Ba3Au2Cd2As4 (P-3m1)

Ba3Au2Cd2As4 was built from Ba3Au2Zn2As4 (P-3m1; itself a constructed crystal) by replacing Zn by Cd.

The geometry is from r2SCAN (our DFT code, 500 eV cutoff) under symmetry constraints. Values from PBEsol (our DFT code), the machine-learned potential MACE-MPA-0 and the hybrid HSE06 (our DFT code) follow a separate relaxation.

Computing times, on virtual CPUs of a shared AMD EPYC server
Method | k-points | One run
r2SCAN (our DFT code) | 9×9×2 | 1.7 min on 1 CPU
PBEsol (our DFT code) | 9×9×2 | 60 s on 1 CPU
TPSS (VASP) | 9×9×2 | not given
TASK (VASP) | 9×9×2 | not given
HSE06 (our DFT code) | 9×9×2 | 41 s on 12 CPUs
MACE-MPA-0 | n/a | under 1 s on 1 CPU
One run is the wall time to compute the 11-atom cell from scratch, at fixed geometry with those k-points, plus any analysis of its bands, orbitals and charges, which differs between methods.

The crystal is trigonal (P-3m1). Its primitive cell in extended XYZ format, in Å:
11
Lattice="3.9518 2.2816 0 -3.9518 2.2816 0 0 0 16.8543" pbc="T T T"
Cd -1.317 2.282 9.426
Cd 1.317 2.282 7.428
As -1.317 2.282 6.608
As 1.317 2.282 10.246
As -1.317 2.282 14.571
As 1.317 2.282 2.283
Ba 0 0 0
Ba 0 0 4.564
Ba 0 0 12.29
Au -1.317 2.282 2.291
Au 1.317 2.282 14.563

Property | r2SCAN | PBEsol | MACE-MPA-0 | HSE06
Formation energy (eV/atom) | −0.964 | −0.810 | −0.803 | −0.923
Volume per atom (Å³) | 27.63 | 26.57 | 28.21 | 27.60
Bulk modulus (GPa) | n/a | 56 | 51 | 53
Shear modulus (GPa) | n/a | 31 | 28 | 33
Debye temperature from elasticity (K) | n/a | 226 | 216 | 232
Highest TO phonon at Γ (cm⁻¹) | 169 | 168 | 149 | 169

It has no band gap in r2SCAN.

At 0 K, r2SCAN finds no imaginary vibration at the zone centre.